Relaxed crystal structures

ThCo2B2N (I4/mmm), relaxed in r2SCAN:
{"group": "I4/mmm", "cell": {"a": 3.618, "c": 9.953}, "sites": [["Th", "2a", 0, 0, 0], ["Co", "4d", 0, 0.5, 0.25], ["B", "4e", 0, 0, 0.3481], ["N", "2b", 0, 0, 0.5]]}

Th2TcN3 (Immm), relaxed in r2SCAN:
{"group": "Immm", "cell": {"a": 3.843, "b": 3.542, "c": 13.15}, "sites": [["Th", "4i", 0, 0, 0.3529], ["Tc", "2a", 0, 0, 0], ["N", "4i", 0, 0, 0.1706], ["N", "2b", 0.5, 0, 0]]}

Th2RuN3 (Immm), relaxed in r2SCAN:
{"group": "Immm", "cell": {"a": 3.844, "b": 3.582, "c": 12.904}, "sites": [["Th", "4i", 0, 0, 0.3548], ["Ru", "2a", 0, 0, 0], ["N", "4i", 0, 0, 0.1704], ["N", "2b", 0.5, 0, 0]]}

ThBeB5 (P4mm), relaxed in r2SCAN:
{"group": "P4mm", "cell": {"a": 4.12, "c": 4.34}, "sites": [["Th", "1a", 0, 0, 0.02], ["Be", "1b", 0.5, 0.5, 0.8327], ["B", "1b", 0.5, 0.5, 0.2364], ["B", "4f", 0.1973, 0.5, 0.5149]]}

YThB2N2 (Amm2), relaxed in r2SCAN:
{"group": "Amm2", "cell": {"a": 3.397, "b": 3.68, "c": 12.187}, "sites": [["Th", "2a", 0, 0, 0.14], ["N", "2a", 0, 0, 0.3379], ["B", "2a", 0, 0, 0.4607], ["B", "2b", 0.5, 0, 0.53], ["N", "2b", 0.5, 0, 0.6567], ["Y", "2b", 0.5, 0, 0.8612]]}

ScThB2N2 (Amm2), relaxed in r2SCAN:
{"group": "Amm2", "cell": {"a": 3.342, "b": 3.59, "c": 11.989}, "sites": [["Th", "2a", 0, 0, 0.14], ["N", "2a", 0, 0, 0.3364], ["B", "2a", 0, 0, 0.4585], ["B", "2b", 0.5, 0, 0.5267], ["N", "2b", 0.5, 0, 0.6571], ["Sc", "2b", 0.5, 0, 0.8614]]}

CaThB2N2 (Amm2), relaxed in r2SCAN:
{"group": "Amm2", "cell": {"a": 3.396, "b": 3.752, "c": 12.187}, "sites": [["Th", "2a", 0, 0, 0.14], ["N", "2a", 0, 0, 0.334], ["B", "2a", 0, 0, 0.4526], ["B", "2b", 0.5, 0, 0.5264], ["N", "2b", 0.5, 0, 0.6508], ["Ca", "2b", 0.5, 0, 0.853]]}

YThB2N2 (C2/m), relaxed in r2SCAN:
{"group": "C2/m", "cell": {"a": 12.196, "b": 3.667, "c": 6.807, "beta": 90.3}, "sites": [["Th", "4i", 0.1397, 0, 0.1284], ["Y", "4i", 0.1395, 0, 0.6233], ["N", "4i", 0.3402, 0, 0.13], ["N", "4i", 0.3411, 0, 0.6209], ["B", "4i", 0.464, 0, 0.135], ["B", "4i", 0.4658, 0, 0.6181]]}

YThB2N2 (Pmma), relaxed in r2SCAN:
{"group": "Pmma", "cell": {"a": 3.398, "b": 3.683, "c": 12.187}, "sites": [["Th", "2e", 0.25, 0, 0.1438], ["N", "2e", 0.25, 0, 0.342], ["B", "2e", 0.25, 0, 0.4649], ["Y", "2f", 0.25, 0.5, 0.6353], ["N", "2f", 0.25, 0.5, 0.8393], ["B", "2f", 0.25, 0.5, 0.9656]]}
